Relaxed structures: AlAs0.75Sb0.25/AlAs on In0.5625Al0.4375P(001)

Each layer is strained to the substrate's lattice, and an alloy is one quasirandom cell.

Bulk AlAs0.75Sb0.25, strained in its (001) plane (16 Al, 12 As and 4 Sb atoms), relaxed in r2SCAN+rVV10:
32
Lattice="8.0624 0 0 0 8.0624 0 0 0 11.7448" pbc="T T T"
Al 0.024 0.016 0.739
Al 0.11 4.018 0.652
Al 3.915 4.032 0.674
Al 4.008 0.001 0.759
As 2.002 0.018 2.176
As 6.063 0.027 2.168
As 1.999 4.009 2.179
Sb 6.058 4.016 2.174
Al 1.932 6.047 3.534
Al 2.008 2.009 3.621
Al 6.05 1.923 3.746
Al 6.158 6.152 3.662
As 0.049 2 5.108
As 3.979 1.997 5.101
As 0.065 6.062 5.111
Sb 3.996 6.057 5.112
Al 0.116 0.003 6.542
Al 0.099 4.027 6.524
Al 3.912 0.099 6.632
Al 3.927 3.925 6.613
As 1.989 0.014 8.107
Sb 6.066 0.013 8.096
As 1.99 4.015 8.104
Sb 6.066 4.016 8.099
Al 1.998 2.001 9.539
Al 2.013 6.061 9.52
Al 6.058 2.014 9.745
Al 6.043 6.047 9.723
As 0.059 1.995 11.04
As 3.97 1.995 11.04
As 0.057 6.068 11.039
As 3.969 6.068 11.04

A superlattice of the two layers (48 Al, 42 As and 6 Sb atoms), relaxed in r2SCAN:
96
Lattice="8.0624 0 0 0 8.0624 0 0 0 34.5114" pbc="T T T"
Al 0.081 4.007 0.641
Al 8.058 0.028 0.736
Al 3.944 4.031 0.682
Al 4.038 0.003 0.774
As 1.993 4.005 2.149
As 1.998 0.024 2.151
As 6.069 0.032 2.2
Sb 6.064 4.014 2.204
Al 1.931 6.047 3.513
Al 2.007 2.01 3.608
Al 6.166 6.154 3.679
Al 6.052 1.925 3.77
As 0.058 2.001 5.113
As 3.97 1.997 5.104
As 0.078 6.062 5.112
Sb 3.988 6.057 5.106
Al 0.119 0.003 6.545
Al 0.102 4.028 6.526
Al 3.907 0.096 6.631
Al 3.924 3.927 6.611
As 1.99 0.014 8.109
Sb 6.064 0.012 8.097
As 1.991 4.017 8.104
Sb 6.064 4.017 8.098
Al 1.999 2.002 9.535
Al 2.013 6.061 9.518
Al 6.058 2.015 9.747
Al 6.042 6.046 9.727
As 0.066 1.996 11.037
As 3.964 1.998 11.04
As 0.062 6.066 11.039
As 3.962 6.067 11.04
Al 0.119 4.017 12.399
Al 3.902 4.032 12.421
Al 0.033 0.017 12.48
Al 3.995 0.001 12.5
As 2 0.017 13.941
As 6.061 0.029 13.88
As 1.996 4.009 13.948
Sb 6.055 4.017 13.896
Al 1.924 6.049 15.313
Al 2.009 2.006 15.398
Al 6.154 6.159 15.368
Al 6.047 1.919 15.453
As 0.012 1.995 16.846
As 4.015 1.99 16.848
As 0.022 6.066 16.856
Sb 4.023 6.062 16.852
Al 0.022 0.007 18.291
Al 4.037 3.928 18.342
Al 8.059 4.022 18.252
Al 4.011 0.094 18.384
As 6.072 0.018 19.722
As 1.993 4.01 19.709
As 6.072 4.009 19.714
As 1.991 0.02 19.76
Al 6.074 2.015 21.15
Al 2.014 6.035 21.121
Al 6.049 6.044 21.111
Al 1.991 2.027 21.161
As 4.035 2.019 22.534
As 4.034 6.043 22.526
As 8.061 6.043 22.534
As 8.061 2.019 22.582
Al 4.034 4.032 23.946
Al 4.032 8.061 23.941
Al 8.061 4.042 23.964
Al 0.001 8.051 23.959
As 2.021 4.035 25.361
As 6.043 4.035 25.361
As 2.021 8.059 25.361
As 6.043 8.059 25.361
Al 2.017 2.017 26.768
Al 6.047 2.018 26.766
Al 2.019 6.046 26.773
Al 6.045 6.044 26.77
As 4.034 2.02 28.177
As 8.061 2.02 28.177
As 4.034 6.043 28.177
As 8.061 6.043 28.177
Al 8.055 0 29.578
Al 0.002 4.032 29.597
Al 4.031 4.034 29.592
Al 4.04 8.06 29.574
As 2.02 4.036 31.01
As 6.044 4.036 31.006
As 2.02 8.059 30.961
As 6.044 8.059 30.997
Al 2.028 1.99 32.381
Al 6.037 2.014 32.404
Al 2.017 6.074 32.399
Al 6.046 6.05 32.421
As 0.012 1.991 33.772
As 4.022 1.993 33.821
As 0.011 6.073 33.821
As 4.02 6.073 33.828
